Relaxed structures: Pnma Cr3C(010) on Fm-3m CaF2(111)

4 cells of Cr3C(010) on 7 of CaF2(111), with [100] along [2-31]; the film is strained by −1.7% and −2.1% in the plane and +1.9% along its normal. The learned potential PET-MAD placed the film on the substrate, for up to three pairs of terminations. DFT then relaxed up to 6 Å on each side of the interface, with the rest of the substrate held and the rest of the film rigid, and the same atoms of each slab alone.

The interface (32 C, 42 Ca, 96 Cr and 84 F atoms), relaxed in r2SCAN+rVV10:
254
Lattice="-1.9187 9.9698 0 -7.6747 -6.6465 0 0 0 44.8" pbc="T T F"
F -5.752 -3.321 6.842
F -7.67 0.002 6.842
F -3.833 0.002 6.842
F -9.589 3.325 6.842
F -5.752 3.325 6.842
F -1.914 3.325 6.842
F -3.833 6.649 6.842
Ca -7.673 -2.217 7.651
Ca -3.835 -2.217 7.651
Ca -5.754 1.106 7.651
Ca -1.917 1.106 7.651
Ca -7.673 4.429 7.651
Ca -3.835 4.429 7.651
Ca -1.917 7.753 7.651
F -7.67 -4.431 8.441
F -5.752 -1.108 8.441
F -1.914 -1.108 8.441
F -7.67 2.216 8.441
F -3.833 2.216 8.441
F -5.752 5.539 8.441
F -1.914 5.539 8.441
F -7.674 -2.216 9.983
F -3.837 -2.216 9.983
F -5.756 1.107 9.983
F -1.918 1.107 9.983
F -7.674 4.431 9.983
F -3.837 4.43 9.983
F -1.918 7.754 9.983
Ca -7.678 -4.432 10.767
Ca -5.76 -1.108 10.767
Ca -1.922 -1.108 10.767
Ca -7.678 2.215 10.767
Ca -3.841 2.215 10.767
Ca -5.76 5.538 10.767
Ca -1.922 5.538 10.767
F -5.756 -3.325 11.556
F -7.675 -0.002 11.556
F -3.837 -0.002 11.556
F -5.756 3.322 11.556
F -1.919 3.322 11.556
F -3.837 6.645 11.556
F -1.919 9.968 11.556
F -7.675 -4.431 13.127
F -5.756 -1.108 13.127
F -1.919 -1.108 13.127
F -7.675 2.216 13.127
F -3.837 2.216 13.127
F -5.756 5.539 13.127
F -1.919 5.539 13.127
Ca -5.756 -3.323 13.91
Ca -7.675 0 13.91
Ca -3.837 0 13.91
Ca 0 0 13.91
Ca -5.756 3.323 13.91
Ca -1.919 3.323 13.91
Ca -3.837 6.646 13.91
F -7.675 -2.216 14.694
F -3.837 -2.216 14.694
F -5.756 1.108 14.694
F -1.919 1.108 14.694
F -7.675 4.431 14.694
F -3.837 4.431 14.694
F -1.919 7.754 14.694
F -5.756 -3.323 16.26
F -7.675 0 16.26
F -3.837 0 16.26
F 0 0 16.26
F -5.756 3.323 16.26
F -1.919 3.323 16.26
F -3.837 6.646 16.26
Ca -7.675 -2.216 17.043
Ca -3.837 -2.216 17.043
Ca -5.756 1.108 17.043
Ca -1.919 1.108 17.043
Ca -7.675 4.431 17.043
Ca -3.837 4.431 17.043
Ca -1.919 7.754 17.043
F -7.675 -4.431 17.827
F -5.756 -1.108 17.827
F -1.919 -1.108 17.827
F -7.675 2.216 17.827
F -3.837 2.216 17.827
F -5.756 5.539 17.827
F -1.919 5.539 17.827
F -7.669 -2.225 19.377
F -3.845 -2.239 19.4
F -5.757 1.112 19.389
F -1.91 1.102 19.397
F -7.686 4.439 19.396
F -3.831 4.437 19.381
F -1.913 7.763 19.395
Ca -5.779 -1.136 20.137
Ca -1.907 -1.13 20.142
Ca -7.69 -4.426 20.205
Ca -7.664 2.232 20.17
Ca -3.819 2.243 20.166
Ca -5.763 5.537 20.195
Ca -1.906 5.526 20.186
F -7.664 0.001 20.933
F -3.859 -0.015 20.883
F -5.736 3.342 20.945
F -5.798 -3.353 21.014
F -0.007 0.02 20.997
F -1.893 3.352 20.963
F -3.812 6.601 20.963
F -1.935 -1.193 22.437
F -5.797 -1.147 22.484
F -7.594 2.206 22.476
F -3.746 2.264 22.463
F -5.78 5.549 22.54
F -1.839 5.526 22.571
F -7.803 -4.396 22.658
Ca -3.95 -0.095 23.126
Ca -0.162 -0.009 23.333
Ca -7.57 0.088 23.272
Ca -5.78 3.398 23.311
Ca -3.73 6.657 23.329
Ca -5.794 -3.376 23.432
Ca -1.968 3.347 23.452
F -3.767 -2.305 24.01
F -7.831 4.289 23.989
F -1.751 7.797 24.02
F -2.216 0.719 24.112
F -5.404 1.329 24.107
F -3.863 4.501 24.087
F -7.548 -2.006 24.241
Cr -3.792 -2.512 25.974
Cr -2.71 0.189 26.017
Cr -9.196 1.315 26.003
Cr -8.058 4.22 25.967
Cr -7.242 -1.2 26.119
Cr -4.856 1.949 26.071
Cr -3.862 4.8 26.078
Cr -7.935 -3.774 26.297
Cr -5.542 -3.746 26.789
Cr -0.694 -0.219 26.835
Cr -6.773 1.105 26.823
Cr -6.047 3.827 26.817
Cr -5.087 -1.025 26.859
Cr -2.36 2.12 26.889
Cr -1.785 4.736 26.924
Cr -3.323 6.965 26.85
Cr -2.86 -1.438 28.04
Cr -8.139 2.686 28.042
Cr -5.237 5.833 28.042
Cr -7.524 -4.939 28.081
C -4.511 -2.536 28.141
Cr -7.201 -2.298 28.132
Cr -8.59 0.007 28.05
C -2.276 0.457 28.134
Cr -4.234 0.877 28.06
C -5.598 2.345 28.102
Cr -3.936 3.502 28.058
C -7.506 4.606 28.1
C -2.162 8.213 28.113
C -6.618 -0.406 28.16
C -1.175 3.227 28.198
C -3.294 5.394 28.163
Cr -5.511 -3.786 29.363
Cr -5.216 -1.133 29.389
Cr -0.905 -0.313 29.368
Cr -6.526 1.183 29.387
Cr -2.196 2.024 29.38
Cr -6.196 3.817 29.372
Cr -1.887 4.664 29.392
Cr -3.158 7.009 29.376
Cr -4.186 4.973 30.15
Cr -7.839 -3.502 30.171
Cr -3.52 -2.653 30.156
Cr -7.536 -0.846 30.158
Cr -3.203 -0.014 30.171
Cr -8.808 1.496 30.157
Cr -4.489 2.322 30.178
Cr -8.467 4.129 30.182
C -6.49 -4.267 31.441
Cr -5.863 -2.335 31.44
C -8.488 -2.06 31.444
C -4.17 -1.229 31.444
Cr -5.493 0.319 31.44
C -7.449 0.718 31.441
Cr -1.176 1.15 31.44
C -3.132 1.549 31.441
Cr -6.823 2.65 31.44
C -9.447 2.925 31.444
Cr -2.506 3.481 31.44
C -5.13 3.756 31.444
Cr -6.452 5.304 31.44
Cr -2.135 6.135 31.44
C -4.092 6.533 31.441
Cr -3.465 8.466 31.44
Cr -7.842 -3.486 32.735
Cr -3.525 -2.656 32.735
Cr -7.513 -0.852 32.737
Cr -3.196 -0.021 32.737
Cr -8.802 1.499 32.735
Cr -4.484 2.329 32.735
Cr -8.472 4.133 32.737
Cr -4.155 4.964 32.737
Cr -5.525 -3.802 33.486
Cr -5.196 -1.167 33.489
Cr -0.879 -0.336 33.489
Cr -6.484 1.183 33.486
Cr -2.167 2.014 33.486
Cr -6.156 3.818 33.489
Cr -1.839 4.649 33.489
Cr -3.127 6.999 33.486
Cr -7.552 -4.958 34.802
C -4.535 -2.596 34.785
Cr -7.207 -2.307 34.801
Cr -2.89 -1.476 34.801
C -6.568 -0.399 34.771
Cr -8.512 0.027 34.802
C -2.251 0.432 34.771
Cr -4.195 0.858 34.802
C -5.494 2.389 34.785
Cr -8.167 2.678 34.801
C -1.177 3.22 34.785
Cr -3.85 3.509 34.801
C -7.527 4.586 34.771
C -3.21 5.417 34.771
Cr -5.154 5.843 34.802
C -2.136 8.205 34.785
Cr -5.536 -3.805 36.039
Cr -5.199 -1.15 36.035
Cr -0.882 -0.319 36.035
Cr -6.496 1.18 36.039
Cr -2.179 2.011 36.039
Cr -6.159 3.835 36.035
Cr -1.842 4.666 36.035
Cr -3.138 6.996 36.039
Cr -7.85 -3.534 36.914
Cr -3.533 -2.704 36.914
Cr -7.473 -0.88 36.916
Cr -3.156 -0.049 36.916
Cr -8.81 1.451 36.914
Cr -4.493 2.281 36.914
Cr -8.432 4.105 36.916
Cr -4.115 4.936 36.916
C -6.354 -4.207 37.933
C -4.299 -1.225 37.931
C -7.314 0.778 37.933
C -2.997 1.609 37.933
C -5.258 3.76 37.931
C -0.941 4.59 37.931
C -3.956 6.594 37.933
C -1.901 9.575 37.931
Cr -5.902 -2.29 37.984
Cr -5.427 0.387 37.984
Cr -1.11 1.218 37.984
Cr -6.862 2.695 37.984
Cr -2.545 3.525 37.984
Cr -6.387 5.372 37.984
Cr -2.07 6.203 37.984
Cr -3.504 8.51 37.984

The strained slab of Pnma Cr3C(010) alone (32 C and 96 Cr atoms), relaxed in r2SCAN+rVV10:
128
Lattice="-1.9187 9.9698 0 -7.6747 -6.6465 0 0 0 25.6" pbc="T T F"
Cr -6.948 -5.711 6.863
Cr -7.553 -3.244 6.875
Cr -3.236 -2.413 6.877
Cr -7.906 -0.728 6.864
Cr -3.593 0.103 6.859
Cr -8.514 1.741 6.877
Cr -4.194 2.573 6.877
Cr -4.553 5.087 6.858
Cr -5.462 -3.855 7.529
Cr -5.296 -1.228 7.529
Cr -0.98 -0.397 7.529
Cr -6.422 1.131 7.53
Cr -2.104 1.96 7.529
Cr -6.256 3.756 7.529
Cr -1.939 4.588 7.53
Cr -3.064 6.945 7.53
Cr -7.555 -4.979 8.789
C -4.576 -2.611 8.841
Cr -7.238 -2.331 8.794
Cr -2.92 -1.499 8.794
Cr -8.514 0.006 8.789
Cr -4.196 0.837 8.787
C -5.536 2.374 8.842
Cr -8.198 2.654 8.794
C -1.22 3.205 8.842
Cr -3.88 3.486 8.794
Cr -5.155 5.821 8.787
C -2.18 8.19 8.841
C -6.565 -0.406 8.855
C -2.247 0.426 8.857
C -7.524 4.579 8.856
C -3.206 5.41 8.858
Cr -5.547 -3.813 10.097
Cr -5.217 -1.169 10.099
Cr -0.899 -0.338 10.1
Cr -6.507 1.172 10.097
Cr -2.19 2.003 10.098
Cr -6.176 3.817 10.099
Cr -1.859 4.647 10.1
Cr -3.15 6.989 10.098
Cr -7.845 -3.51 10.885
Cr -3.529 -2.679 10.884
Cr -7.51 -0.863 10.88
Cr -3.194 -0.032 10.88
Cr -8.805 1.475 10.885
Cr -4.488 2.306 10.885
Cr -8.47 4.122 10.88
Cr -4.153 4.953 10.88
C -6.482 -4.284 12.155
Cr -5.855 -2.352 12.154
C -8.48 -2.077 12.158
C -4.162 -1.246 12.158
Cr -5.485 0.302 12.154
C -7.441 0.701 12.155
Cr -1.168 1.133 12.154
C -3.124 1.532 12.155
Cr -6.815 2.633 12.154
C -9.439 2.908 12.158
Cr -2.498 3.464 12.154
C -5.122 3.739 12.158
Cr -6.444 5.287 12.154
Cr -2.127 6.118 12.154
C -4.084 6.517 12.155
Cr -3.457 8.449 12.154
Cr -7.834 -3.503 13.448
Cr -3.517 -2.672 13.448
Cr -8.793 1.482 13.448
Cr -4.476 2.313 13.448
Cr -7.505 -0.868 13.451
Cr -3.188 -0.038 13.451
Cr -8.464 4.116 13.451
Cr -4.147 4.947 13.451
Cr -5.517 -3.819 14.2
Cr -5.188 -1.183 14.203
Cr -0.871 -0.353 14.203
Cr -6.476 1.166 14.2
Cr -2.159 1.997 14.2
Cr -6.148 3.802 14.203
Cr -1.831 4.632 14.203
Cr -3.119 6.982 14.2
Cr -7.544 -4.974 15.515
C -4.527 -2.612 15.498
Cr -7.199 -2.323 15.515
Cr -2.882 -1.492 15.515
C -6.56 -0.416 15.485
Cr -8.504 0.011 15.515
C -2.243 0.415 15.485
Cr -4.187 0.841 15.515
C -5.486 2.373 15.498
Cr -8.159 2.662 15.515
C -1.169 3.204 15.498
Cr -3.842 3.493 15.515
C -7.519 4.569 15.485
C -3.202 5.4 15.485
Cr -5.146 5.826 15.515
C -2.128 8.189 15.498
Cr -5.191 -1.167 16.749
Cr -0.874 -0.336 16.749
Cr -6.151 3.818 16.749
Cr -1.834 4.649 16.749
Cr -5.528 -3.821 16.752
Cr -6.488 1.163 16.752
Cr -2.171 1.994 16.752
Cr -3.13 6.979 16.752
Cr -7.842 -3.551 17.628
Cr -3.525 -2.72 17.628
Cr -7.465 -0.896 17.629
Cr -3.148 -0.065 17.629
Cr -8.802 1.434 17.628
Cr -4.485 2.265 17.628
Cr -8.424 4.089 17.629
Cr -4.107 4.919 17.629
C -6.346 -4.223 18.646
C -4.291 -1.242 18.645
C -7.306 0.762 18.646
C -2.989 1.593 18.646
C -5.25 3.743 18.645
C -0.933 4.574 18.645
C -3.948 6.577 18.646
C -1.893 9.559 18.645
Cr -5.894 -2.307 18.697
Cr -5.419 0.371 18.698
Cr -1.102 1.201 18.698
Cr -6.854 2.678 18.697
Cr -2.537 3.509 18.697
Cr -6.379 5.356 18.698
Cr -2.062 6.186 18.698
Cr -3.496 8.494 18.697

The interface (32 C, 42 Ca, 96 Cr and 84 F atoms), relaxed in r2SCAN+rVV10:
254
Lattice="-1.9187 9.9698 0 -7.6747 -6.6465 0 0 0 44.8" pbc="T T F"
F -5.752 -3.321 6.834
F -7.67 0.002 6.834
F -3.833 0.002 6.834
F -9.589 3.325 6.834
F -5.752 3.325 6.834
F -1.914 3.325 6.834
F -3.833 6.649 6.834
Ca -7.673 -2.217 7.643
Ca -3.835 -2.217 7.643
Ca -5.754 1.106 7.643
Ca -1.917 1.106 7.643
Ca -7.673 4.429 7.643
Ca -3.835 4.429 7.643
Ca -1.917 7.753 7.643
F -7.67 -4.431 8.433
F -5.752 -1.108 8.433
F -1.914 -1.108 8.433
F -7.67 2.216 8.433
F -3.833 2.216 8.433
F -5.752 5.539 8.433
F -1.914 5.539 8.433
F -7.674 -2.216 9.976
F -3.837 -2.216 9.976
F -5.756 1.107 9.976
F -1.918 1.107 9.976
F -7.674 4.431 9.976
F -3.837 4.43 9.976
F -1.918 7.754 9.976
Ca -7.678 -4.432 10.76
Ca -5.76 -1.108 10.76
Ca -1.922 -1.108 10.76
Ca -7.678 2.215 10.76
Ca -3.841 2.215 10.76
Ca -5.76 5.538 10.76
Ca -1.922 5.538 10.76
F -5.756 -3.325 11.548
F -7.675 -0.002 11.548
F -3.837 -0.002 11.548
F -5.756 3.322 11.548
F -1.919 3.322 11.548
F -3.837 6.645 11.548
F -1.919 9.968 11.548
F -7.675 -4.431 13.119
F -5.756 -1.108 13.119
F -1.919 -1.108 13.119
F -7.675 2.216 13.119
F -3.837 2.216 13.119
F -5.756 5.539 13.119
F -1.919 5.539 13.119
Ca -5.756 -3.323 13.902
Ca -7.675 0 13.902
Ca -3.837 0 13.902
Ca 0 0 13.902
Ca -5.756 3.323 13.902
Ca -1.919 3.323 13.902
Ca -3.837 6.646 13.902
F -7.675 -2.216 14.686
F -3.837 -2.216 14.686
F -5.756 1.108 14.686
F -1.919 1.108 14.686
F -7.675 4.431 14.686
F -3.837 4.431 14.686
F -1.919 7.754 14.686
F -5.756 -3.323 16.252
F -7.675 0 16.252
F -3.837 0 16.252
F 0 0 16.252
F -5.756 3.323 16.252
F -1.919 3.323 16.252
F -3.837 6.646 16.252
Ca -7.675 -2.216 17.036
Ca -3.837 -2.216 17.036
Ca -5.756 1.108 17.036
Ca -1.919 1.108 17.036
Ca -7.675 4.431 17.036
Ca -3.837 4.431 17.036
Ca -1.919 7.754 17.036
F -7.675 -4.431 17.819
F -5.756 -1.108 17.819
F -1.919 -1.108 17.819
F -7.675 2.216 17.819
F -3.837 2.216 17.819
F -5.756 5.539 17.819
F -1.919 5.539 17.819
F -7.668 -2.202 19.38
F -3.827 -2.233 19.385
F -5.758 1.114 19.384
F -1.92 1.109 19.391
F -7.673 4.44 19.385
F -3.841 4.441 19.387
F -1.906 7.763 19.399
Ca -7.66 -4.413 20.158
Ca -5.748 -1.114 20.19
Ca -1.923 -1.102 20.155
Ca -7.664 2.225 20.187
Ca -3.86 2.205 20.159
Ca -5.764 5.544 20.188
Ca -1.889 5.554 20.151
F -3.85 -0.05 20.944
F -1.929 3.343 20.905
F -7.671 -6.608 20.955
F -5.771 -3.308 20.973
F -7.618 0.012 20.98
F -5.77 3.353 20.971
F -3.806 6.63 20.959
F -3.888 2.117 22.433
F -7.703 -4.351 22.529
F -1.899 -1.077 22.473
F -7.681 2.228 22.526
F -1.761 5.578 22.523
F -5.714 -1.157 22.617
F -5.831 5.607 22.555
Ca -1.97 3.33 23.175
Ca -3.722 6.583 23.245
Ca -0.109 0.081 23.271
Ca -5.754 3.317 23.328
Ca -5.721 -3.325 23.423
Ca -3.816 -0.069 23.357
Ca -7.654 0.07 23.393
F -3.84 4.42 23.619
F -5.715 1.118 24.046
F -7.819 4.415 24.001
F -2.105 1.24 24.06
F -1.887 7.891 24.067
F -3.473 -2.232 24.183
F -7.584 -2.144 24.245
Cr -2.712 1.903 26.042
Cr -6.622 -1.519 26.136
Cr -5.363 1.027 26.053
Cr -1.399 4.346 26.149
Cr -8.165 4.368 26.065
Cr -4.505 7.684 26.108
Cr -1.802 8.46 26.056
C -5.462 -3.781 26.198
C -4.772 -0.799 26.225
C -1.586 -0.591 26.205
C -7.635 2.495 26.2
C -0.847 2.478 26.224
C -4.44 2.77 26.159
Cr -5.652 5.267 26.216
C -3.789 5.87 26.207
C -8.325 -0.489 26.258
Cr -6.065 3.162 27.141
Cr -3.198 -0.104 27.173
Cr -0.683 0.821 27.2
Cr -7.406 0.87 27.224
Cr -3.583 4.19 27.175
Cr -2.276 6.518 27.232
Cr -7.041 -3.505 27.288
Cr -4.583 -2.416 27.272
Cr -7.933 -1.374 28.116
Cr -5.49 -0.29 28.131
Cr -4.114 1.95 28.095
Cr -8.361 3.001 28.106
Cr -1.66 2.974 28.103
Cr -6.976 5.273 28.095
Cr -4.542 6.327 28.12
Cr -3.159 8.59 28.119
Cr -3.459 -1.468 29.345
Cr -8.811 0.821 29.342
Cr -2.094 0.805 29.334
Cr -6.34 1.854 29.345
Cr -4.977 4.123 29.324
Cr -2.508 5.15 29.338
Cr -7.306 -4.828 29.363
C -4.158 -3.377 29.397
C -7.924 -2.931 29.401
Cr -5.935 -2.504 29.37
C -7.034 -0.058 29.399
C -0.315 -0.092 29.386
C -4.085 0.414 29.405
C -3.198 3.247 29.385
C -6.975 3.735 29.411
C -3.116 7.037 29.403
Cr -7.947 -1.354 30.668
Cr -5.495 -0.295 30.688
Cr -4.103 1.974 30.669
Cr -8.371 3.014 30.686
Cr -1.655 3.016 30.675
Cr -6.971 5.295 30.672
Cr -4.534 6.337 30.673
Cr -3.145 8.61 30.677
Cr -7.058 -3.494 31.423
Cr -4.592 -2.445 31.42
Cr -3.221 -0.171 31.423
Cr -7.47 0.878 31.42
Cr -0.755 0.878 31.42
Cr -6.099 3.152 31.423
Cr -3.633 4.202 31.42
Cr -2.261 6.476 31.423
C -5.51 -3.719 32.716
Cr -6.607 -1.292 32.715
C -4.61 -0.892 32.716
C -8.388 -0.396 32.716
C -1.673 -0.396 32.716
Cr -5.26 1.024 32.716
Cr -2.769 2.031 32.715
C -7.488 2.432 32.716
C -0.773 2.432 32.716
C -4.551 2.927 32.716
Cr -8.138 4.347 32.716
Cr -1.423 4.347 32.716
Cr -5.647 5.355 32.715
C -3.651 5.755 32.716
Cr -4.301 7.671 32.716
Cr -1.81 8.678 32.715
Cr -7.068 -3.457 33.972
Cr -4.581 -2.458 33.979
Cr -3.231 -0.133 33.972
Cr -7.459 0.865 33.979
Cr -0.744 0.865 33.979
Cr -6.109 3.19 33.972
Cr -3.622 4.189 33.979
Cr -2.272 6.513 33.972
Cr -7.963 -1.338 34.78
Cr -5.482 -0.322 34.779
Cr -4.126 1.985 34.78
Cr -8.36 3.002 34.779
Cr -1.645 3.002 34.779
Cr -7.004 5.308 34.78
Cr -4.523 6.325 34.779
Cr -3.167 8.631 34.78
Cr -7.3 -4.818 36.059
C -4.136 -3.434 36.055
C -7.973 -2.881 36.06
Cr -5.958 -2.49 36.06
Cr -3.463 -1.495 36.059
C -7.014 -0.111 36.055
C -0.299 -0.111 36.055
C -4.135 0.442 36.06
Cr -8.836 0.833 36.06
Cr -2.12 0.833 36.06
Cr -6.341 1.828 36.059
C -3.177 3.212 36.055
C -7.013 3.765 36.06
Cr -4.998 4.157 36.06
Cr -2.503 5.152 36.059
C -3.176 7.089 36.06
Cr -8.073 -1.266 37.38
Cr -5.433 -0.442 37.38
Cr -4.236 2.058 37.38
Cr -8.311 2.881 37.38
Cr -1.596 2.881 37.38
Cr -7.114 5.381 37.38
Cr -4.474 6.205 37.38
Cr -3.277 8.704 37.38
Cr -6.799 -3.129 37.94
Cr -4.207 -2.241 37.94
Cr -2.962 0.194 37.94
Cr -7.085 1.082 37.94
Cr -0.37 1.082 37.94
Cr -5.84 3.517 37.94
Cr -3.248 4.405 37.94
Cr -2.002 6.84 37.94

The strained slab of Pnma Cr3C(010) alone (32 C and 96 Cr atoms), relaxed in r2SCAN+rVV10:
128
Lattice="-1.9187 9.9698 0 -7.6747 -6.6465 0 0 0 25.6" pbc="T T F"
C -5.429 -3.834 6.945
Cr -6.58 -1.357 6.89
C -4.698 -0.804 6.945
C -8.308 -0.511 6.945
C -1.592 -0.511 6.944
Cr -5.288 1.027 6.891
Cr -2.743 1.966 6.89
C -7.575 2.519 6.945
C -0.86 2.519 6.945
C -4.47 2.813 6.945
Cr -8.165 4.35 6.89
Cr -1.45 4.351 6.891
Cr -5.62 5.289 6.89
C -3.738 5.843 6.945
Cr -4.328 7.674 6.89
Cr -1.783 8.612 6.89
Cr -7.019 -3.478 7.973
Cr -4.571 -2.428 7.977
Cr -3.182 -0.155 7.973
Cr -7.449 0.895 7.977
Cr -0.734 0.895 7.976
Cr -6.06 3.168 7.974
Cr -3.611 4.218 7.977
Cr -2.223 6.492 7.974
Cr -7.914 -1.368 8.855
Cr -5.49 -0.292 8.857
Cr -4.077 1.955 8.855
Cr -8.368 3.031 8.857
Cr -1.652 3.031 8.857
Cr -6.955 5.279 8.855
Cr -4.53 6.355 8.857
Cr -3.117 8.602 8.855
Cr -7.288 -4.796 10.093
C -4.139 -3.385 10.15
Cr -5.919 -2.501 10.093
Cr -3.45 -1.473 10.093
Cr -8.796 0.822 10.093
Cr -2.081 0.822 10.093
Cr -6.328 1.85 10.093
Cr -4.959 4.145 10.093
Cr -2.491 5.173 10.093
C -7.909 -2.91 10.154
C -7.017 -0.062 10.15
C -0.302 -0.062 10.15
C -4.071 0.414 10.154
C -3.18 3.261 10.15
C -6.949 3.737 10.153
C -3.111 7.06 10.153
Cr -7.922 -1.346 11.423
Cr -5.475 -0.293 11.429
Cr -4.085 1.977 11.423
Cr -8.353 3.03 11.428
Cr -1.638 3.03 11.429
Cr -6.963 5.3 11.423
Cr -4.516 6.354 11.428
Cr -3.125 8.623 11.423
Cr -7.041 -3.486 12.171
Cr -4.576 -2.437 12.168
Cr -3.204 -0.163 12.171
Cr -7.454 0.886 12.168
Cr -0.738 0.886 12.168
Cr -6.082 3.16 12.171
Cr -3.616 4.209 12.168
Cr -2.244 6.483 12.171
C -5.494 -3.712 13.464
Cr -6.59 -1.284 13.463
C -4.593 -0.884 13.464
C -8.372 -0.388 13.464
C -1.656 -0.388 13.464
Cr -5.243 1.032 13.464
Cr -2.753 2.039 13.463
C -7.471 2.439 13.464
C -0.756 2.439 13.464
C -4.534 2.935 13.464
Cr -8.121 4.355 13.464
Cr -1.406 4.355 13.464
Cr -5.631 5.363 13.463
C -3.634 5.763 13.464
Cr -4.284 7.678 13.464
Cr -1.793 8.686 13.463
Cr -7.051 -3.449 14.72
Cr -4.565 -2.45 14.727
Cr -3.214 -0.126 14.72
Cr -7.443 0.873 14.727
Cr -0.727 0.873 14.727
Cr -6.092 3.198 14.72
Cr -3.605 4.196 14.727
Cr -2.255 6.521 14.72
Cr -7.947 -1.331 15.528
Cr -5.465 -0.314 15.527
Cr -4.109 1.993 15.528
Cr -8.343 3.009 15.527
Cr -1.628 3.009 15.527
Cr -6.987 5.316 15.528
Cr -4.506 6.333 15.527
Cr -3.15 8.639 15.528
Cr -7.283 -4.811 16.807
C -4.119 -3.426 16.803
C -7.956 -2.873 16.808
Cr -5.941 -2.482 16.808
Cr -3.446 -1.487 16.807
C -6.997 -0.103 16.803
C -0.282 -0.103 16.803
C -4.118 0.45 16.808
Cr -8.819 0.841 16.808
Cr -2.104 0.841 16.808
Cr -6.324 1.836 16.807
C -3.16 3.22 16.803
C -6.996 3.773 16.808
Cr -4.982 4.164 16.808
Cr -2.487 5.159 16.807
C -3.159 7.096 16.808
Cr -8.056 -1.258 18.128
Cr -5.416 -0.434 18.128
Cr -4.219 2.065 18.128
Cr -8.294 2.889 18.128
Cr -1.579 2.889 18.128
Cr -7.097 5.389 18.128
Cr -4.457 6.213 18.128
Cr -3.26 8.712 18.128
Cr -6.782 -3.122 18.688
Cr -4.191 -2.233 18.688
Cr -2.945 0.202 18.688
Cr -7.069 1.09 18.688
Cr -0.353 1.09 18.688
Cr -5.823 3.525 18.688
Cr -3.231 4.413 18.688
Cr -1.985 6.848 18.688
